Relaxed point defects in Ca3Si2As4 (P21/c)

Each is one defect in a periodic cell, named by the atoms that it adds and removes. Nearby atoms may have rearranged, and its site needn't be the most stable one. Unless it was free, the lattice is the bulk crystal's, which may come from another functional.

One interstitial Ca atom (As48Ca37Si24, charge +2), loosely relaxed in r2SCAN:
109
Lattice="-9.8957 0 6.6795 2.0565 0 13.2883 0 17.6821 0" pbc="T T T"
As -0.56 5.356 1.519
As -0.637 1.204 1.601
As -0.662 10.04 1.698
As -0.719 14.222 1.805
Si -2.43 4.601 2.798
Ca -3.041 1.09 3.338
Ca 0.451 16.677 3.307
Ca -3.111 9.854 3.358
Ca -3.362 14.444 3.397
Si -3.474 6.547 3.528
Si -0.137 13.107 3.838
As -1.872 3.491 4.846
As -5.242 5.544 4.818
As -1.948 7.645 4.925
As -5.674 9.842 4.936
As -5.564 1.146 4.994
As -5.978 14.427 5.023
As -1.934 16.487 5.013
As -1.981 12.33 5.109
Si -3.737 4.265 6.119
Si -7.867 15.478 6.346
Ca -0.532 5.602 6.547
Ca -4.388 11.784 6.523
Si -0.477 15.42 6.493
Ca -0.789 1.113 6.565
Ca -8.1 1.157 6.564
Ca -7.806 5.599 6.589
Ca -8.147 9.84 6.634
Ca -0.835 9.827 6.64
Ca -4.316 16.839 6.631
Ca -4.343 7.749 6.685
Si -4.799 2.336 6.857
Si -8.807 13.419 7.176
Si -1.425 13.411 7.177
Ca -5.896 14.146 7.722
As 0.717 3.337 8.1
As -6.561 3.32 8.152
As -3.175 5.358 8.173
As -3.256 1.247 8.268
As 0.44 7.743 8.323
As -6.84 7.769 8.341
As -6.96 16.609 8.273
As 0.275 16.618 8.325
As -3.229 9.98 8.403
As 0.038 12.122 8.502
As -3.259 14.155 8.492
As -7.332 12.076 8.57
Si -5.049 4.61 9.449
Si -9.101 11.086 9.847
Si -1.72 11.101 9.797
Ca -9.125 3.26 9.912
Ca -1.839 3.28 9.895
Ca -2.079 7.728 9.921
Ca -9.378 7.752 9.911
Ca -5.649 1.105 10.03
Ca 1.241 14.424 10.037
Ca -2.202 16.675 9.995
Ca -5.7 9.88 10.078
Si 1.195 6.546 10.163
Si -6.089 6.558 10.182
Si -2.76 13.045 10.557
Ca -6.075 14.471 10.659
As -4.488 3.5 11.496
As -7.864 5.539 11.455
As -0.572 5.531 11.451
As -4.562 7.631 11.595
As -8.259 9.919 11.646
As -0.966 9.913 11.637
As -8.155 1.092 11.671
As -0.888 1.107 11.651
As -4.615 12.269 11.847
As -1.289 14.388 11.834
As -4.577 16.562 11.791
As -8.613 14.382 11.921
Si -6.361 4.265 12.762
Si 0.932 4.256 12.758
Si -3.046 15.401 13.144
Ca -3.14 5.583 13.204
Ca -3.393 1.138 13.267
Ca -6.972 7.769 13.328
Ca 0.318 7.763 13.31
Ca -3.461 9.839 13.305
Ca -0.045 12.088 13.385
Ca 0.22 16.645 13.372
Si -7.402 2.322 13.503
Si -0.108 2.305 13.487
Ca -7.33 12.038 13.46
Ca -7.084 16.7 13.481
Si -4.074 13.435 13.87
As -1.873 3.322 14.776
As -5.802 5.362 14.811
As -5.888 1.257 14.941
As -2.179 7.725 14.962
As -5.882 10.016 15.021
As -2.275 16.615 14.965
As -5.984 14.196 15.094
As -2.581 12.147 15.179
Si -7.666 4.603 16.096
Si -4.361 11.1 16.417
Ca -4.451 3.306 16.534
Ca -4.731 7.711 16.519
Ca -4.797 16.707 16.546
Ca -8.321 1.143 16.644
Ca -8.338 9.872 16.727
Si -5.436 13.049 17.112
As -7.099 3.506 18.149
As -7.172 7.626 18.248
As -7.264 16.548 18.28
As -7.281 12.314 18.435

One interstitial Ca atom (As48Ca37Si24, charge +1, atomic moments summing to 0.3 μB), relaxed in r2SCAN:
109
Lattice="-9.8957 0 6.6795 2.0565 0 13.2883 0 17.6821 0" pbc="T T T"
As -0.563 5.357 1.522
As -0.64 1.204 1.602
As -0.658 10.035 1.693
As -0.709 14.229 1.796
Si -2.433 4.601 2.803
Ca -3.044 1.076 3.342
Ca 0.453 16.667 3.314
Ca -3.111 9.869 3.356
Ca -3.354 14.429 3.407
Si -3.476 6.55 3.531
Si -0.14 13.103 3.825
As -5.245 5.546 4.822
As -1.876 3.487 4.851
As -1.947 7.648 4.926
As -5.667 9.857 4.94
As -5.566 1.147 4.999
As -5.954 14.414 5.018
As -1.939 16.482 5.014
As -1.972 12.318 5.09
Si -3.741 4.266 6.125
Si -7.873 15.49 6.356
Ca -0.535 5.602 6.548
Ca -4.371 11.816 6.533
Si -0.487 15.389 6.493
Ca -8.102 1.143 6.568
Ca -0.787 1.096 6.567
Ca -7.81 5.598 6.586
Ca -8.142 9.852 6.629
Ca -0.836 9.852 6.642
Ca -4.321 16.819 6.639
Ca -4.344 7.763 6.686
Si -4.8 2.333 6.861
Si -8.804 13.422 7.171
Si -1.441 13.373 7.187
Ca -5.904 14.155 7.718
As 0.715 3.337 8.105
As -6.565 3.321 8.155
As -3.179 5.362 8.177
As -3.253 1.245 8.266
As 0.435 7.744 8.323
As -6.842 7.763 8.342
As -6.984 16.619 8.287
As 0.265 16.608 8.321
As -3.232 9.985 8.403
As 0.07 12.117 8.498
As -3.282 14.184 8.494
As -7.322 12.071 8.555
Si -5.053 4.609 9.453
Si -9.092 11.087 9.837
Si -1.705 11.1 9.79
Ca -9.126 3.259 9.914
Ca -1.84 3.278 9.895
Ca -2.08 7.743 9.921
Ca -9.378 7.756 9.912
Ca -5.65 1.091 10.03
Ca 1.548 9.884 10.043
Ca 1.24 14.418 10.031
Ca -2.209 16.658 9.997
Ca -5.702 9.891 10.07
Si 1.192 6.549 10.164
Si -6.092 6.559 10.185
Si -2.751 13.05 10.538
Ca -6.063 14.487 10.645
As -4.492 3.493 11.499
As -7.867 5.54 11.461
As -0.576 5.533 11.454
As -4.563 7.633 11.597
As -8.258 9.918 11.644
As -0.971 9.914 11.646
As -8.155 1.098 11.674
As -0.888 1.107 11.651
As -4.608 12.275 11.83
As -1.278 14.378 11.832
As -4.579 16.571 11.799
As -8.61 14.375 11.909
Si -6.362 4.265 12.768
Si 0.927 4.256 12.762
Si -3.04 15.403 13.141
Ca -3.144 5.581 13.205
Ca -3.388 1.126 13.275
Ca -6.975 7.777 13.329
Ca 0.317 7.772 13.309
Ca -3.463 9.856 13.305
Ca -0.044 12.091 13.392
Ca 0.224 16.633 13.37
Si -7.402 2.32 13.509
Si -0.111 2.302 13.49
Ca -7.325 12.05 13.454
Ca -7.088 16.686 13.472
Si -4.075 13.435 13.862
As -1.877 3.322 14.781
As -5.806 5.366 14.818
As -5.884 1.254 14.942
As -2.18 7.725 14.963
As -5.884 10.018 15.022
As -2.273 16.607 14.973
As -5.981 14.207 15.09
As -2.571 12.152 15.169
Si -7.669 4.603 16.103
Si -4.355 11.106 16.412
Ca -4.452 3.302 16.537
Ca -4.727 7.727 16.524
Ca -8.322 1.124 16.639
Ca -4.791 16.689 16.556
Si -5.427 13.057 17.111
As -7.105 3.498 18.153
As -7.172 7.628 18.246
As -7.266 16.544 18.27
As -7.281 12.319 18.429

One interstitial Si atom (As48Ca36Si25, charge +2), relaxed in r2SCAN:
109
Lattice="-9.8957 0 6.6795 2.0565 0 13.2883 0 17.6821 0" pbc="T T T"
As -0.514 1.333 1.505
As -0.54 5.346 1.489
As -0.647 10.012 1.727
As -0.767 14.067 1.895
Si -2.403 4.6 2.778
Ca -2.977 1.033 3.318
Ca -3.121 9.896 3.416
Ca -3.339 14.406 3.413
Si -3.464 6.547 3.514
Ca 0.372 16.474 3.548
Si -0.199 12.979 3.927
As -1.827 3.486 4.819
As -5.223 5.514 4.802
As -1.947 7.63 4.925
As -5.433 1.12 4.962
As -5.66 9.919 4.999
As -5.912 14.329 5.144
As -2.011 16.473 5.106
As -2.091 12.304 5.185
Si -3.7 4.257 6.104
Ca -7.862 1.504 6.399
Si -7.639 15.214 6.419
Ca -0.507 5.617 6.538
Si -0.47 15.365 6.512
Ca -0.8 1.082 6.594
Ca -7.79 5.625 6.565
Ca -0.884 9.88 6.639
Ca -4.345 7.788 6.675
Ca -8.151 9.87 6.661
Ca -4.42 16.64 6.713
Ca -4.71 12.051 6.783
Si -4.714 2.306 6.856
Si -1.534 13.422 7.222
Si -8.799 13.361 7.267
Si -9.388 16.914 7.486
As -6.494 3.344 8.146
As 0.737 3.333 8.075
As -3.136 5.367 8.152
As -7.09 16.709 8.221
As -3.266 1.176 8.288
As -6.835 7.754 8.343
As 0.435 7.78 8.3
As 0.306 16.597 8.328
As -3.289 10.03 8.387
As -0.023 12.154 8.528
As -3.425 14.198 8.489
As -7.267 12.129 8.559
Si -4.997 4.633 9.448
Si -9.028 11.064 9.845
Si -1.783 11.12 9.802
Ca -9.053 3.307 9.944
Ca -1.824 3.265 9.87
Ca -9.375 7.75 9.919
Ca -2.096 7.78 9.893
Ca -2.216 16.601 9.943
Ca -5.644 1.116 10.058
Si 1.192 6.581 10.133
Ca -5.732 9.888 10.091
Ca 1.531 9.907 10.051
Ca -6.071 14.414 10.136
Ca 1.214 14.407 10.065
Si -6.065 6.566 10.185
Si -2.859 13.061 10.525
As -0.573 5.555 11.414
As -4.454 3.499 11.493
As -7.828 5.539 11.466
As -0.863 1.055 11.604
As -4.542 7.634 11.6
As -1.002 9.926 11.635
As -8.171 1.063 11.66
As -8.259 9.877 11.678
As -4.622 16.495 11.693
As -4.717 12.325 11.825
As -1.348 14.332 11.831
As -8.596 14.29 11.932
Si 0.943 4.3 12.71
Si -6.337 4.242 12.763
Si -3.123 15.384 13.109
Ca -3.414 1.081 13.215
Ca -3.106 5.597 13.203
Ca -6.95 7.784 13.34
Ca 0.317 7.799 13.31
Ca -3.491 9.885 13.296
Ca -0.037 16.477 13.323
Si -0.101 2.33 13.361
Ca -0.058 12.05 13.414
Ca -7.057 16.603 13.423
Si -7.386 2.287 13.492
Ca -7.335 12.045 13.458
Si -4.135 13.433 13.87
As -1.81 3.263 14.753
As -5.768 5.356 14.8
As -5.869 1.199 14.921
As -2.177 7.749 14.971
As -5.891 10.028 15.045
As -2.348 16.587 14.969
As -2.62 12.165 15.172
As -6.008 14.205 15.167
Si -7.664 4.642 16.046
Si -4.368 11.104 16.446
Ca -4.395 3.277 16.472
Ca -8.304 1.122 16.591
Ca -4.709 7.765 16.553
Ca -4.745 16.671 16.607
Si -5.43 13.046 17.166
As -7.103 3.547 18.081
As -7.18 7.641 18.237
As -7.15 16.562 18.423
As -7.302 12.34 18.47

One interstitial Si atom (As48Ca36Si25, charge +4), relaxed in r2SCAN:
109
Lattice="-9.8957 0 6.6795 2.0565 0 13.2883 0 17.6821 0" pbc="T T T"
As -0.521 5.284 1.512
As -0.544 1.054 1.559
As -0.668 10.129 1.695
As -0.59 14.38 1.729
Si -2.404 4.585 2.791
Ca -3.032 1.007 3.371
Ca -3.12 9.903 3.398
Ca -3.323 14.453 3.366
Si -3.464 6.541 3.51
Ca 0.484 16.655 3.772
Si -0.11 13.135 3.925
As -1.843 3.467 4.831
As -5.223 5.512 4.799
As -1.945 7.634 4.907
As -5.49 1.083 4.996
As -5.646 9.929 4.984
As -2.029 12.368 5.104
As -5.853 14.323 5.073
As -1.984 16.482 5.11
Si -3.72 4.244 6.108
Si -7.55 15.161 6.372
Ca -7.905 1.453 6.457
Ca -0.517 5.616 6.534
Ca -0.808 1.126 6.636
Ca -7.781 5.619 6.572
Ca -8.138 9.852 6.646
Ca -0.884 9.864 6.62
Si -0.472 15.389 6.561
Ca -4.35 7.78 6.667
Ca -4.401 16.624 6.707
Ca -4.687 12.047 6.754
Si -4.746 2.297 6.864
Si -8.705 13.318 7.17
Si -1.534 13.425 7.199
Si -9.405 16.706 7.551
As 0.735 3.35 8.104
As -3.158 5.358 8.15
As -6.521 3.329 8.156
As -3.3 1.16 8.292
As -6.849 7.755 8.344
As 0.431 7.753 8.318
As -7.161 16.627 8.251
As -3.287 10.023 8.356
As 0.306 16.622 8.362
As -7.233 12.145 8.536
As -0.036 12.132 8.492
As -3.431 14.189 8.463
Si -5.017 4.63 9.452
Si -1.787 11.104 9.778
Si -9.033 11.158 9.796
Ca -1.855 3.289 9.868
Ca -9.388 7.795 9.904
Ca -2.105 7.766 9.892
Ca -2.252 16.596 9.919
Ca -9.061 3.283 9.976
Ca 1.535 9.876 10.043
Ca 1.192 14.358 10.017
Ca -5.641 1.153 10.088
Ca -5.724 9.876 10.078
Si -6.082 6.564 10.186
Si 1.194 6.565 10.163
Ca -6.036 14.389 10.161
Si -2.875 13.039 10.496
As -4.462 3.517 11.507
As -7.841 5.542 11.476
As -0.557 5.504 11.452
As -0.908 1.071 11.577
As -4.554 7.628 11.6
As -0.997 9.93 11.621
As -8.295 9.958 11.632
As -8.137 1.121 11.731
As -4.647 16.513 11.688
As -4.716 12.301 11.819
As -1.383 14.334 11.793
As -8.551 14.36 11.98
Si 0.964 4.234 12.743
Si -6.332 4.275 12.787
Si -3.161 15.384 13.087
Ca -3.454 1.105 13.22
Ca -3.102 5.591 13.219
Ca -0.17 16.499 13.178
Ca -6.965 7.796 13.34
Ca 0.318 7.781 13.312
Ca -3.483 9.865 13.287
Ca -0.076 12.087 13.338
Si -0.136 2.26 13.376
Ca -7.33 12.042 13.459
Ca -7.034 16.633 13.471
Si -7.366 2.333 13.559
Si -4.138 13.424 13.852
As -1.802 3.219 14.778
As -5.762 5.372 14.827
As -2.363 16.596 14.94
As -5.873 1.201 14.98
As -2.168 7.746 14.968
As -5.883 10.036 15.04
As -2.595 12.183 15.142
As -6.009 14.212 15.15
Si -7.652 4.641 16.076
Si -4.34 11.1 16.424
Ca -4.406 3.279 16.508
Ca -8.325 1.155 16.615
Ca -4.708 7.764 16.554
Ca -4.745 16.666 16.601
Si -5.409 13.041 17.122
As -7.086 3.519 18.108
As -7.178 7.635 18.256
As -7.278 12.312 18.425
As -7.214 16.459 18.525

One interstitial Si atom (As48Ca36Si25, charge -2), loosely relaxed in r2SCAN:
109
Lattice="-9.8957 0 6.6795 2.0565 0 13.2883 0 17.6821 0" pbc="T T T"
As -0.584 5.33 1.545
As -0.691 1.22 1.608
As -0.698 9.967 1.73
As -0.571 14.12 1.729
Si -2.458 4.575 2.829
Ca 0.493 7.71 3.265
Ca -3.224 14.339 3.309
Ca -3.071 1.035 3.36
Ca -3.141 9.9 3.409
Ca 0.339 16.625 3.352
Si -3.493 6.537 3.545
Si -0.104 13 3.827
As -5.671 14.055 4.737
As -5.259 5.527 4.841
As -1.885 3.474 4.871
As -1.968 7.629 4.949
As -5.518 1.212 5.003
As -5.685 9.9 4.958
As -1.975 12.27 5.125
As -2.037 16.446 5.096
Si -3.75 4.251 6.159
Si -0.421 15.369 6.422
Si -7.596 16.281 6.488
Ca -0.806 1.033 6.587
Ca -8.073 1.329 6.606
Ca -7.829 5.595 6.593
Ca -0.543 5.576 6.565
Ca -4.376 7.799 6.679
Ca -8.156 9.832 6.685
Ca -0.876 9.863 6.66
Ca -4.635 12.079 6.721
Ca -4.639 16.653 6.761
Si -4.783 2.306 6.902
Si -6.607 14.323 6.875
Si -8.599 13.2 7.171
Si -1.423 13.411 7.168
As 0.699 3.321 8.156
As -6.532 3.398 8.178
As -3.169 5.392 8.197
As -3.251 1.212 8.286
As 0.421 7.722 8.329
As 0.343 16.557 8.282
As -6.86 7.721 8.368
As -3.273 10.013 8.392
As -3.269 14.184 8.446
As 0.058 12.128 8.505
As -7.263 11.924 8.62
As -7.156 17.079 8.642
Si -5.024 4.621 9.489
Si -1.734 11.118 9.776
Ca -9.112 3.2 9.92
Ca -1.857 3.26 9.894
Ca -2.106 7.761 9.908
Si -9.04 10.965 9.862
Ca -6.035 14.519 9.879
Ca -2.164 16.609 9.946
Ca -5.621 1.173 10.093
Ca -5.757 9.88 10.093
Ca 1.316 14.428 10.092
Si -6.091 6.543 10.217
Si 1.162 6.548 10.186
Si -2.77 13.079 10.493
As -7.868 5.492 11.477
As -0.606 5.534 11.472
As -4.468 3.525 11.566
As -4.561 7.625 11.614
As -0.96 9.901 11.606
As -8.154 1.099 11.725
As -0.936 1.113 11.658
As -8.298 9.814 11.732
As -4.684 12.346 11.722
As -4.564 16.463 11.677
As -1.265 14.348 11.822
As -8.543 14.351 11.801
Si -6.38 4.222 12.818
Si 0.887 4.244 12.784
Si -3.046 15.377 13.098
Ca -3.15 5.595 13.248
Ca -3.482 9.878 13.227
Ca -3.433 1.029 13.261
Ca -6.986 7.733 13.333
Ca 0.3 7.773 13.323
Ca -7.31 12.061 13.363
Ca 0.02 12.053 13.361
Ca -7.013 16.606 13.384
Ca 0.213 16.626 13.379
Si -0.171 2.294 13.507
Si -7.423 2.274 13.573
Si -4.091 13.408 13.781
As -1.924 3.317 14.806
As -5.826 5.356 14.854
As -5.892 9.939 14.944
As -5.881 1.184 14.966
As -2.19 7.735 14.988
As -2.58 12.074 15.049
As -5.983 14.164 15.04
As -2.312 16.557 14.972
Si -7.7 4.605 16.13
Si -4.365 11.031 16.331
Ca -4.475 3.266 16.536
Ca -4.726 7.738 16.55
Ca -8.312 1.054 16.685
Ca -8.324 9.884 16.691
Ca -4.792 16.586 16.79
Si -5.395 12.978 17.012
As -7.136 3.519 18.173
As -7.189 7.631 18.252
As -7.213 12.251 18.388
As -7.354 16.548 18.365

One interstitial Si atom (As48Ca36Si25, charge -4), loosely relaxed in r2SCAN:
109
Lattice="-9.8957 0 6.6795 2.0565 0 13.2883 0 17.6821 0" pbc="T T T"
As -0.608 5.402 1.546
As -0.687 1.165 1.631
As -0.629 10.052 1.672
As -0.721 14.202 1.797
Si -2.505 4.66 2.782
Ca -3.13 9.915 3.335
Ca 0.417 16.648 3.328
Ca -3.073 1.086 3.375
Si -3.575 6.653 3.409
Ca -3.379 14.438 3.439
Si -0.154 13.09 3.84
As -5.395 5.687 4.638
As -1.94 7.721 4.785
As -2.002 3.538 4.856
As -5.489 1.061 4.983
As -5.616 9.956 4.989
As -2.023 12.311 5.12
As -1.967 16.478 5.068
As -5.944 14.352 5.182
Si -3.501 5.054 5.964
Ca -0.448 5.689 6.447
Si -7.729 15.365 6.459
Si -0.428 15.384 6.461
Ca -0.832 1.074 6.622
Ca -7.777 5.542 6.597
Ca -0.869 9.846 6.626
Ca -8.112 9.863 6.639
Ca -8.011 1.031 6.668
Ca -4.225 7.765 6.703
Ca -4.664 12.094 6.749
Ca -4.438 16.567 6.812
Si -4.945 1.769 7.168
Si -8.756 13.411 7.187
Si -1.469 13.42 7.17
Si -4.201 3.877 7.737
As 0.701 3.339 8.123
As -7.173 3.237 8.311
As -2.523 5.594 8.293
As -6.808 7.734 8.317
As 0.523 7.821 8.322
As 0.361 16.539 8.316
As -3.075 0.919 8.419
As -3.27 10.063 8.368
As -3.335 14.177 8.45
As -7.011 16.469 8.357
As -7.242 12.136 8.497
As 0.054 12.145 8.466
Si -5.52 4.344 9.499
Si -9.02 11.125 9.787
Si -1.708 11.12 9.763
Ca -5.742 0.986 9.94
Ca -1.904 3.272 9.865
Ca -9.357 7.767 9.875
Ca -2.033 7.819 9.927
Ca -5.731 9.892 10.045
Ca -2.123 16.538 10.034
Ca -9.35 3.269 10.057
Ca -5.974 14.393 10.098
Ca 1.306 14.4 10.068
Si -6.083 6.512 10.16
Si 1.195 6.563 10.168
Si -2.76 13.072 10.502
As -4.602 3.422 11.503
As -0.577 5.488 11.451
As -7.873 5.59 11.524
As -4.568 7.63 11.558
As -8.268 9.927 11.632
As -0.963 9.973 11.649
As -8.189 1.069 11.718
As -0.898 1.115 11.666
As -4.587 16.448 11.723
As -4.642 12.29 11.783
As -1.251 14.328 11.85
As -8.553 14.369 11.841
Si -6.406 4.236 12.828
Si 0.938 4.272 12.794
Ca -3.168 5.562 13.147
Si -3.047 15.37 13.115
Ca -3.444 1.071 13.228
Ca -6.926 7.781 13.343
Ca 0.318 7.756 13.274
Ca -3.486 9.904 13.259
Ca -7.307 12.091 13.399
Ca 0.003 12.1 13.392
Ca -7.035 16.625 13.421
Ca 0.223 16.638 13.373
Si -0.116 2.299 13.514
Si -7.437 2.279 13.56
Si -4.081 13.416 13.827
As -1.917 3.33 14.758
As -2.213 7.815 14.823
As -5.778 5.335 14.852
As -5.88 1.205 14.96
As -5.883 10.076 15.024
As -2.302 16.574 14.95
As -2.563 12.164 15.132
As -5.942 14.206 15.098
Si -7.671 4.595 16.127
Si -4.33 11.134 16.429
Ca -4.701 7.825 16.532
Ca -4.425 3.255 16.605
Ca -8.308 1.084 16.673
Ca -8.329 9.905 16.736
Ca -4.77 16.662 16.653
Si -5.386 13.085 17.149
As -7.098 3.474 18.173
As -7.16 7.634 18.26
As -7.249 12.284 18.431
As -7.206 16.467 18.362

One interstitial Si atom (As48Ca36Si25, charge +3, atomic moments summing to 0.5 μB), relaxed in r2SCAN:
109
Lattice="-9.8957 0 6.6795 2.0565 0 13.2883 0 17.6821 0" pbc="T T T"
As -0.519 1.252 1.524
As -0.532 5.318 1.499
As -0.658 10.057 1.717
As -0.687 14.191 1.834
Si -2.405 4.594 2.784
Ca -3 1.024 3.34
Ca -3.122 9.896 3.413
Ca -3.332 14.418 3.394
Si -3.466 6.544 3.514
Ca 0.42 16.555 3.643
Si -0.167 13.046 3.915
As -1.834 3.477 4.825
As -5.224 5.51 4.801
As -1.947 7.629 4.92
As -5.451 1.104 4.974
As -5.657 9.922 4.995
As -5.888 14.33 5.116
As -2.001 16.475 5.104
As -2.066 12.325 5.151
Si -3.707 4.253 6.107
Ca -7.864 1.515 6.406
Si -7.61 15.181 6.401
Ca -0.511 5.618 6.537
Si -0.47 15.373 6.531
Ca -0.805 1.099 6.611
Ca -7.787 5.624 6.567
Ca -0.884 9.872 6.63
Ca -4.348 7.784 6.673
Ca -8.148 9.86 6.656
Ca -4.412 16.628 6.71
Ca -4.7 12.047 6.77
Si -4.723 2.302 6.86
Si -8.762 13.331 7.228
Si -1.535 13.42 7.209
Si -9.378 16.906 7.489
As 0.734 3.337 8.083
As -6.501 3.34 8.154
As -3.141 5.362 8.153
As -7.136 16.681 8.227
As -3.282 1.164 8.291
As -6.842 7.753 8.345
As 0.433 7.77 8.308
As 0.306 16.605 8.342
As -3.287 10.026 8.376
As -7.25 12.13 8.55
As -0.03 12.143 8.511
As -3.427 14.192 8.478
Si -5 4.634 9.452
Si -9.031 11.102 9.828
Si -1.782 11.112 9.794
Ca -1.838 3.271 9.871
Ca -9.381 7.769 9.916
Ca -2.098 7.776 9.896
Ca -2.232 16.594 9.932
Ca -9.05 3.305 9.965
Ca 1.533 9.894 10.048
Ca 1.201 14.378 10.04
Ca -5.641 1.133 10.076
Si 1.19 6.575 10.144
Ca -5.729 9.882 10.087
Ca -6.055 14.396 10.15
Si -6.071 6.566 10.186
Si -2.865 13.05 10.513
As -0.57 5.533 11.428
As -4.455 3.506 11.5
As -7.831 5.543 11.473
As -0.878 1.05 11.596
As -4.546 7.631 11.6
As -0.997 9.931 11.633
As -8.16 1.081 11.687
As -8.274 9.909 11.661
As -4.632 16.5 11.691
As -4.715 12.314 11.825
As -1.362 14.331 11.817
As -8.581 14.319 11.947
Si 0.949 4.277 12.721
Si -6.335 4.253 12.772
Si -3.138 15.382 13.101
Ca -3.43 1.089 13.219
Ca -3.105 5.596 13.21
Ca -6.956 7.792 13.34
Ca 0.316 7.792 13.311
Ca -3.486 9.876 13.292
Ca -0.09 16.47 13.269
Si -0.121 2.307 13.361
Ca -0.061 12.069 13.391
Ca -7.048 16.609 13.443
Si -7.379 2.302 13.517
Ca -7.333 12.042 13.457
Si -4.135 13.428 13.865
As -1.808 3.245 14.762
As -5.767 5.362 14.809
As -5.873 1.196 14.945
As -2.174 7.746 14.971
As -5.886 10.032 15.043
As -2.352 16.59 14.959
As -2.609 12.17 15.161
As -6.009 14.205 15.163
Si -7.663 4.644 16.052
Si -4.356 11.1 16.439
Ca -4.403 3.28 16.482
Ca -8.315 1.136 16.595
Ca -4.709 7.764 16.555
Ca -4.746 16.667 16.603
Si -5.422 13.041 17.152
As -7.102 3.54 18.085
As -7.18 7.636 18.244
As -7.295 12.325 18.449
As -7.181 16.517 18.468

One interstitial Si atom (As48Ca36Si25, charge +1, atomic moments summing to 0.4 μB), loosely relaxed in r2SCAN:
109
Lattice="-9.8957 0 6.6795 2.0565 0 13.2883 0 17.6821 0" pbc="T T T"
As -0.561 1.383 1.504
As -0.558 5.358 1.489
As -0.65 10.004 1.727
As -0.753 14.071 1.878
Si -2.418 4.593 2.775
Ca -2.98 1.045 3.306
Ca -3.124 9.899 3.415
Ca -3.343 14.404 3.418
Si -3.468 6.544 3.517
Ca 0.384 16.474 3.509
Si -0.192 12.983 3.91
As -1.836 3.487 4.818
As -5.229 5.517 4.809
As -1.949 7.633 4.926
As -5.427 1.122 4.954
As -5.661 9.921 4.998
As -5.904 14.322 5.145
As -2.007 16.47 5.099
As -2.078 12.3 5.177
Si -3.702 4.259 6.111
Ca -7.868 1.457 6.41
Si -7.621 15.236 6.436
Ca -0.512 5.609 6.541
Si -0.462 15.365 6.499
Ca -0.799 1.075 6.584
Ca -7.8 5.615 6.567
Ca -0.877 9.883 6.638
Ca -4.349 7.786 6.674
Ca -8.151 9.874 6.663
Ca -4.434 16.628 6.728
Ca -4.707 12.06 6.78
Si -4.719 2.305 6.852
Si -1.516 13.417 7.218
Si -8.777 13.367 7.258
Si -9.335 17.021 7.467
As -6.497 3.343 8.148
As 0.731 3.33 8.089
As -3.141 5.373 8.16
As -3.256 1.188 8.281
As -6.838 7.749 8.344
As 0.433 7.781 8.298
As -7.017 16.647 8.278
As 0.305 16.591 8.326
As -3.284 10.028 8.382
As -0.003 12.149 8.525
As -3.406 14.193 8.478
As -7.262 12.119 8.557
Si -5.002 4.627 9.451
Si -9.024 11.061 9.839
Si -1.773 11.121 9.795
Ca -9.061 3.298 9.928
Ca -1.829 3.266 9.874
Ca -9.376 7.746 9.921
Ca -2.096 7.779 9.895
Ca -2.218 16.607 9.943
Ca -5.652 1.085 10.035
Ca 1.536 9.911 10.05
Si 1.187 6.583 10.134
Ca -5.736 9.892 10.085
Ca -6.059 14.412 10.123
Ca 1.233 14.413 10.077
Si -6.068 6.562 10.188
Si -2.845 13.063 10.518
As -0.584 5.566 11.413
As -4.466 3.488 11.495
As -7.836 5.539 11.468
As -0.89 1.07 11.615
As -4.547 7.641 11.598
As -0.999 9.926 11.632
As -8.167 1.068 11.664
As -8.259 9.878 11.679
As -4.618 16.485 11.7
As -4.702 12.315 11.814
As -1.337 14.336 11.829
As -8.586 14.29 11.918
Si 0.922 4.3 12.713
Si -6.343 4.241 12.768
Si -3.113 15.382 13.112
Ca -3.425 1.075 13.221
Ca -3.121 5.596 13.201
Ca -6.954 7.782 13.338
Ca 0.312 7.799 13.308
Ca -3.487 9.885 13.295
Ca -0.002 16.484 13.336
Si -0.148 2.35 13.377
Ca -0.045 12.053 13.411
Ca -7.055 16.605 13.424
Si -7.393 2.286 13.501
Ca -7.327 12.05 13.454
Si -4.129 13.426 13.861
As -1.864 3.294 14.756
As -5.778 5.362 14.805
As -5.875 1.201 14.929
As -2.181 7.748 14.973
As -5.888 10.023 15.041
As -2.349 16.583 14.974
As -2.613 12.159 15.167
As -5.996 14.203 15.158
Si -7.668 4.642 16.057
Si -4.367 11.108 16.443
Ca -4.415 3.278 16.486
Ca -8.302 1.103 16.623
Ca -4.708 7.763 16.558
Ca -4.763 16.654 16.628
Si -5.426 13.052 17.167
As -7.116 3.546 18.094
As -7.181 7.643 18.237
As -7.176 16.541 18.401
As -7.291 12.325 18.468
